Relaxed crystal structures

Cs2KSb (P63/mmc), relaxed in r2SCAN+rVV10:
{"group": "P6_3/mmc", "cell": {"a": 6.186, "c": 11.892}, "sites": [["Cs", "4f", "1/3", "2/3", 0.5845], ["K", "2b", 0, 0, 0.25], ["Sb", "2c", "1/3", "2/3", 0.25]]}

KNa2Sb (Fm-3m), relaxed in r2SCAN+rVV10:
{"group": "Fm-3m", "cell": {"a": 7.669}, "sites": [["Na", "8c", 0.25, 0.25, 0.25], ["K", "4b", 0.5, 0.5, 0.5], ["Sb", "4a", 0, 0, 0]]}

Na2AuSb (Cmcm), relaxed in r2SCAN+rVV10:
{"group": "Cmcm", "cell": {"a": 9.183, "b": 7.512, "c": 5.826}, "sites": [["Na", "8g", 0.1784, 0.664, 0.25], ["Au", "4a", 0, 0, 0], ["Sb", "4c", 0, 0.2982, 0.25]]}

Li2TlSb (Fm-3m), relaxed in r2SCAN+rVV10:
{"group": "Fm-3m", "cell": {"a": 7.003}, "sites": [["Li", "8c", 0.25, 0.25, 0.25], ["Tl", "4b", 0.5, 0.5, 0.5], ["Sb", "4a", 0, 0, 0]]}

Na2AuSb (P63/mmc), relaxed in r2SCAN+rVV10:
{"group": "P6_3/mmc", "cell": {"a": 4.813, "c": 9.683}, "sites": [["Na", "4f", "1/3", "2/3", 0.5866], ["Au", "2b", 0, 0, 0.25], ["Sb", "2c", "1/3", "2/3", 0.25]]}

K2AgSb (P63/mmc), relaxed in r2SCAN+rVV10:
{"group": "P6_3/mmc", "cell": {"a": 5.086, "c": 11.3}, "sites": [["K", "4f", "1/3", "2/3", 0.5863], ["Ag", "2b", 0, 0, 0.25], ["Sb", "2c", "1/3", "2/3", 0.25]]}

K2AuSb (P63/mmc), relaxed in r2SCAN+rVV10:
{"group": "P6_3/mmc", "cell": {"a": 4.986, "c": 11.425}, "sites": [["K", "4f", "1/3", "2/3", 0.5861], ["Au", "2b", 0, 0, 0.25], ["Sb", "2c", "1/3", "2/3", 0.25]]}

Li2AuSb (F-43m), relaxed in r2SCAN+rVV10:
{"group": "F-43m", "cell": {"a": 6.523}, "sites": [["Sb", "4a", 0, 0, 0], ["Li", "4b", 0.5, 0.5, 0.5], ["Au", "4c", 0.25, 0.25, 0.25], ["Li", "4d", 0.75, 0.75, 0.75]]}
